Relaxed crystal structures

KAs4O6Cl (P6/mmm), relaxed in PBE:
{"group": "P6/mmm", "cell": {"a": 5.323, "c": 9.242}, "sites": [["K", "1a", 0, 0, 0], ["As", "4h", "1/3", "2/3", 0.2978], ["O", "6i", 0.5, 0, 0.1904], ["Cl", "1b", 0, 0, 0.5]]}

BAsO3 (R3), relaxed in PBE:
{"group": "R3", "cell": {"a": 4.775, "c": 11.9}, "sites": [["As", "3a", 0, 0, 0.082], ["B", "3a", 0, 0, 0.6755], ["O", "9b", 0.358, 0.2898, 0.006]]}

SiAs2O5 (P-421m), relaxed in PBE:
{"group": "P-42_1m", "cell": {"a": 6.759, "c": 7.868}, "sites": [["Si", "2a", 0, 0, 0], ["As", "4e", 0.1759, 0.6759, 0.2618], ["O", "2c", 0, 0.5, 0.3452], ["O", "8f", 0.0139, 0.799, 0.115]]}

SiAs2O4F2 (P1), relaxed in PBE:
{"group": "P1", "cell": {"a": 4.869, "b": 4.855, "c": 8.239, "alpha": 79.69, "beta": 98.94, "gamma": 87.01}, "sites": [["Si", "1a", 0, 0, 0], ["As", "1a", 0.5879, 0.8326, 0.2433], ["As", "1a", 0.0369, 0.5594, 0.757], ["O", "1a", 0.2195, -0.1325, 0.1719], ["O", "1a", 0.6881, 0.9325, 0.0413], ["O", "1a", 1.0214, 0.3412, 0.9545], ["O", "1a", 0.0558, 0.8816, 0.8322], ["F", "1a", 0.6259, 0.461, 0.2532], ["F", "1a", 0.6683, 0.5989, 0.6807]]}

GeAs2O4F2 (P1), relaxed in PBE:
{"group": "P1", "cell": {"a": 4.879, "b": 4.871, "c": 7.959, "alpha": 83.63, "beta": 104.11, "gamma": 92.8}, "sites": [["Ge", "1a", 0, 0, 0], ["As", "1a", 0.621, 0.0488, 0.263], ["As", "1a", 0.9861, 0.5607, 0.7361], ["O", "1a", 0.2428, 0.0541, 0.2002], ["O", "1a", 0.6655, 0.043, 0.0453], ["O", "1a", 0.0224, 0.1979, 0.8016], ["O", "1a", 0.0333, 0.6555, 0.9538], ["F", "1a", 0.673, 0.4141, 0.2754], ["F", "1a", 0.6066, 0.5692, 0.6806]]}

GeAs2O4F2 (C2/c), relaxed in PBE:
{"group": "C2/c", "cell": {"a": 7.002, "b": 6.778, "c": 14.424, "beta": 95.54}, "sites": [["Ge", "4e", 0, 0.7018, 0.25], ["As", "8f", 0.2422, 1.0055, 0.3916], ["O", "8f", 0.0615, 0.825, 0.3574], ["O", "8f", 0.3023, 0.0523, 0.2752], ["F", "8f", 0.0781, 0.2073, 0.3994]]}

As5O6F3 (R3), relaxed in PBE:
{"group": "R3", "cell": {"a": 9.637, "c": 14.273}, "sites": [["As", "3a", 0, 0, 0.142], ["As", "3a", 0, 0, 0.6316], ["As", "9b", 0.324, 0.266, 0.044], ["O", "9b", 0.1843, 0.0629, 0.0776], ["O", "9b", 0.4821, 0.2199, 1.0308], ["F", "9b", 0.3693, 0.3455, 0.1616]]}

LuAsO3 (R-3), relaxed in PBE:
{"group": "R-3", "cell": {"a": 5.44, "c": 22.287}, "sites": [["Lu", "6c", 0, 0, 0.3332], ["As", "6c", 0, 0, 0.0888], ["O", "18f", 0.303, -0.0003, 0.0526]]}

GeAs2O4F2 (C2/c), relaxed in PBE:
{"group": "C2/c", "cell": {"a": 7.171, "b": 6.647, "c": 16.504, "beta": 115.5}, "sites": [["Ge", "4e", 0, 0.8674, 0.25], ["As", "8f", 0.9219, 0.1748, 0.3854], ["O", "8f", 0.0678, 1.0042, 0.3514], ["O", "8f", 0.7203, 0.213, 0.2735], ["F", "8f", 0.7834, 0.9896, 0.418]]}
